Relaxed structures: I4/mmm Cs2HgO2(110) on P63mc GaN(11-20)

2 cells of Cs2HgO2(110) on 3 of GaN(11-20), with [1-1-1] along [1-101]; the film is strained by −0.2% and −4.5% in the plane and +1.5% along its normal. The learned potential PET-MAD placed the film on the substrate, for up to three pairs of terminations. DFT then relaxed up to 6 Å on each side of the interface, with the rest of the substrate held and the rest of the film rigid, and the same atoms of each slab alone.

The interface (24 Cs, 72 Ga, 12 Hg, 72 N and 24 O atoms), relaxed in r2SCAN+rVV10:
204
Lattice="5.1828 5.512 0 -10.3655 5.512 0 0 0 50.4" pbc="T T F"
N -4.525 4.575 7.071
N 0.658 4.575 7.071
N -7.115 6.446 7.071
N -1.933 6.446 7.071
N 3.25 6.446 7.071
N -4.525 10.087 7.071
Ga -0.126 0.725 7.299
Ga -7.901 4.783 7.297
Ga -2.718 4.783 7.297
Ga 2.465 4.783 7.297
Ga -5.309 6.237 7.299
Ga -0.126 6.237 7.299
Ga -2.591 1.857 8.62
Ga -5.184 3.653 8.619
Ga -0.001 3.653 8.619
Ga -7.774 7.369 8.62
Ga -2.591 7.369 8.62
Ga -5.184 9.165 8.619
N 0.642 1.835 8.658
N -1.95 3.675 8.658
N 3.233 3.675 8.658
N -4.54 7.347 8.658
N 0.642 7.347 8.658
N -1.95 9.187 8.658
N -4.551 4.583 10.247
N 0.632 4.583 10.247
N -7.143 6.439 10.247
N -1.96 6.439 10.247
N 3.223 6.439 10.247
N -4.551 10.095 10.247
Ga -0.005 0.911 10.275
Ga -7.779 4.6 10.275
Ga -2.597 4.6 10.275
Ga 2.586 4.6 10.275
Ga -5.188 6.424 10.275
Ga -0.005 6.424 10.275
Ga -2.592 1.837 11.842
N 0.639 1.837 11.842
Ga -5.183 3.675 11.842
N -1.953 3.675 11.842
Ga 0 3.675 11.842
N 3.23 3.675 11.842
Ga -7.774 7.349 11.842
N -4.544 7.349 11.842
Ga -2.592 7.349 11.842
N 0.639 7.349 11.842
Ga -5.183 9.187 11.842
N -1.953 9.187 11.842
Ga 0 0.919 13.433
Ga -7.774 4.593 13.433
N -4.544 4.593 13.433
Ga -2.592 4.593 13.433
N 0.639 4.593 13.433
Ga 2.591 4.593 13.433
N -7.135 6.431 13.433
Ga -5.183 6.431 13.433
N -1.953 6.431 13.433
Ga 0 6.431 13.433
N 3.23 6.431 13.433
N -4.544 10.105 13.433
Ga -2.592 1.837 15.024
N 0.639 1.837 15.024
Ga -5.183 3.675 15.024
N -1.953 3.675 15.024
Ga 0 3.675 15.024
N 3.23 3.675 15.024
Ga -7.774 7.349 15.024
N -4.544 7.349 15.024
Ga -2.592 7.349 15.024
N 0.639 7.349 15.024
Ga -5.183 9.187 15.024
N -1.953 9.187 15.024
Ga 0 0.919 16.615
Ga -7.774 4.593 16.615
N -4.544 4.593 16.615
Ga -2.592 4.593 16.615
N 0.639 4.593 16.615
Ga 2.591 4.593 16.615
N -7.135 6.431 16.615
Ga -5.183 6.431 16.615
N -1.953 6.431 16.615
Ga 0 6.431 16.615
N 3.23 6.431 16.615
N -4.544 10.105 16.615
Ga -2.592 1.837 18.207
N 0.639 1.837 18.207
Ga -5.183 3.675 18.207
N -1.953 3.675 18.207
Ga 0 3.675 18.207
N 3.23 3.675 18.207
Ga -7.774 7.349 18.207
N -4.544 7.349 18.207
Ga -2.592 7.349 18.207
N 0.639 7.349 18.207
Ga -5.183 9.187 18.207
N -1.953 9.187 18.207
Ga 0.006 0.917 19.807
Ga -7.784 4.592 19.796
N -4.537 4.603 19.782
Ga -2.583 4.591 19.795
N 0.639 4.583 19.809
Ga 2.592 4.587 19.8
N -7.133 6.423 19.782
Ga -5.183 6.439 19.793
N -1.943 6.425 19.782
Ga 0.009 6.419 19.795
N 3.236 6.423 19.784
N -4.549 10.101 19.814
Ga -2.584 1.842 21.34
Ga -5.184 3.671 21.336
Ga -7.783 7.356 21.338
Ga -2.595 7.361 21.333
N 0.634 1.821 21.408
N -1.948 3.681 21.384
Ga 0.009 3.666 21.42
N 3.225 3.68 21.388
N 0.644 7.347 21.378
N -4.543 7.353 21.374
Ga -5.189 9.194 21.428
N -1.958 9.196 21.392
N -4.519 4.618 22.931
N -7.129 6.406 22.937
N -1.921 6.441 22.941
Ga -7.821 4.612 23.01
Ga -2.555 4.625 23.002
N 0.652 4.598 23.013
Ga 2.598 4.601 23.02
Ga -5.185 6.438 22.99
Ga 0.028 6.407 23.007
N 3.239 6.43 22.966
Ga 0.003 0.91 23.065
N -4.571 10.085 23.064
Ga -2.703 2.118 24.221
Ga -5.31 3.525 24.246
Ga -7.932 7.527 24.236
Ga -2.743 7.532 24.256
N -4.531 7.3 24.543
N 0.677 7.391 24.548
N 0.64 1.83 24.615
N -1.898 3.73 24.568
Ga 0.03 3.666 24.637
N 3.198 3.658 24.568
N -1.937 9.187 24.579
Ga -5.281 9.067 24.652
O 0.44 4.42 26.345
O -5.063 9.543 26.458
Hg -8.417 4.533 27.045
Cs 3.234 5.957 26.97
Hg -1.328 3.998 27.225
Cs -4.281 6.178 27.442
Cs -0.305 7.744 27.533
Cs -7.956 7.978 27.563
O -6.723 5.129 27.807
O -3.045 3.46 27.977
O 3.598 5.906 30.402
Hg 0.157 1.287 30.499
O 1.903 2.181 30.629
Cs -6.777 4.966 30.649
Cs 0.965 5.014 30.638
Cs -3.163 3.188 30.726
Hg -2.394 6.842 30.726
O -0.573 7.554 30.696
Cs -5.776 8.64 30.733
O -4.216 6.14 30.761
O -2.765 3.058 33.796
Hg -1.086 4.081 33.797
O -7.175 5.091 33.79
O 0.599 5.091 33.79
Cs -4.445 5.852 33.793
Cs 3.329 5.852 33.793
Cs -8.089 7.809 33.793
Cs -0.315 7.809 33.793
O -5.356 8.57 33.796
Hg -3.678 9.593 33.797
Hg 0.209 1.325 36.924
O 1.894 2.335 36.917
Cs -3.149 3.096 36.921
Cs -6.793 5.053 36.921
Cs 0.981 5.053 36.921
O -4.06 5.814 36.924
O 3.714 5.814 36.924
Hg -2.382 6.837 36.924
O -0.697 7.847 36.917
Cs -5.741 8.608 36.921
Cs -4.465 5.915 40.046
Cs 3.309 5.915 40.046
Cs -8.073 7.756 40.043
Cs -0.299 7.756 40.043
Hg -1.089 4.083 40.145
O -7.07 4.872 40.149
O 0.704 4.872 40.149
Hg -3.68 9.595 40.145
O -2.881 3.29 40.156
O -5.472 8.802 40.156
Hg 0.204 1.321 43.145
O -4.193 6.073 43.128
O 3.581 6.073 43.128
Hg -2.387 6.833 43.145
O -8.354 7.589 43.113
O -0.58 7.589 43.113
Cs -3.209 3.175 43.263
Cs -6.741 4.982 43.259
Cs 1.034 4.982 43.259
Cs -5.8 8.687 43.263

The strained slab of I4/mmm Cs2HgO2(110) alone (24 Cs, 12 Hg and 24 O atoms), relaxed in r2SCAN+rVV10:
60
Lattice="5.1828 5.512 0 -10.3655 5.512 0 0 0 30.24" pbc="T T F"
Cs -4.504 5.92 7.218
Cs 3.272 5.921 7.22
Cs -8.035 7.725 7.214
Cs -0.259 7.724 7.217
Hg -1.088 4.069 7.332
Hg -3.681 9.577 7.334
O -2.894 3.31 7.353
O -7.057 4.82 7.363
O 0.72 4.822 7.362
O -5.488 8.819 7.355
Hg 0.212 1.313 10.338
O -4.171 6.03 10.329
O 3.602 6.033 10.331
Hg -2.38 6.825 10.336
O -8.362 7.615 10.329
O -0.587 7.616 10.329
Cs -3.169 3.148 10.433
Cs -6.772 4.984 10.431
Cs 1.003 4.985 10.432
Cs -5.758 8.659 10.432
O -2.763 3.049 13.559
Hg -1.084 4.072 13.559
O -7.173 5.082 13.552
O 0.601 5.082 13.552
Cs -4.443 5.843 13.556
Cs 3.331 5.843 13.556
Cs -8.087 7.8 13.556
Cs -0.313 7.8 13.556
O -5.354 8.561 13.559
Hg -3.676 9.585 13.559
Hg 0.211 1.317 16.687
O 1.896 2.326 16.68
Cs -3.147 3.087 16.684
Cs -6.791 5.044 16.684
Cs 0.983 5.044 16.684
O -4.058 5.805 16.687
O 3.716 5.805 16.687
Hg -2.38 6.829 16.687
O -0.695 7.838 16.68
Cs -5.738 8.599 16.684
Cs -4.463 5.906 19.808
Cs 3.311 5.906 19.808
Cs -8.071 7.748 19.806
Cs -0.296 7.748 19.806
O -2.879 3.281 19.919
Hg -1.087 4.074 19.908
O -7.068 4.863 19.912
O 0.706 4.863 19.912
O -5.47 8.793 19.919
Hg -3.678 9.586 19.908
Hg 0.206 1.312 22.908
O -4.191 6.064 22.89
O 3.583 6.064 22.89
Hg -2.385 6.824 22.908
O -8.352 7.58 22.875
O -0.578 7.58 22.875
Cs -3.207 3.166 23.026
Cs -6.739 4.973 23.022
Cs 1.036 4.973 23.022
Cs -5.798 8.678 23.026
